Relaxed crystal structures

SrNiF6 (R-3), relaxed in r2SCAN+U:
{"group": "R-3", "cell": {"a": 7.045, "c": 6.628}, "sites": [["Ni", "3a", 0, 0, 0], ["Sr", "3b", 0, 0, 0.5], ["F", "18f", 0.1512, -0.0768, 0.1616]]}

LaNiF7 (P312), relaxed in r2SCAN+U:
{"group": "P312", "cell": {"a": 6.045, "c": 4.643}, "sites": [["Ni", "1a", 0, 0, 0], ["La", "1e", "2/3", "1/3", 0], ["F", "1f", "2/3", "1/3", 0.5], ["F", "6l", 0.2481, 0.0041, 0.2092]]}

YNiF7 (P312), relaxed in r2SCAN+U:
{"group": "P312", "cell": {"a": 5.792, "c": 4.42}, "sites": [["Ni", "1a", 0, 0, 0], ["Y", "1e", "2/3", "1/3", 0], ["F", "1f", "2/3", "1/3", 0.5], ["F", "6l", 0.2635, 0.0058, 0.2123]]}

CaSiF6 (R-3), relaxed in r2SCAN+U:
{"group": "R-3", "cell": {"a": 5.222, "c": 13.737}, "sites": [["Ca", "3a", 0, 0, 0], ["Si", "3b", 0, 0, 0.5], ["F", "18f", 0.0328, 0.2793, 0.5712]]}

CaNiF6 (R-3), relaxed in r2SCAN+U:
{"group": "R-3", "cell": {"a": 6.925, "c": 6.355}, "sites": [["Ni", "3a", 0, 0, 0], ["Ca", "3b", 0, 0, 0.5], ["F", "18f", 0.1533, -0.0762, 0.1707]]}
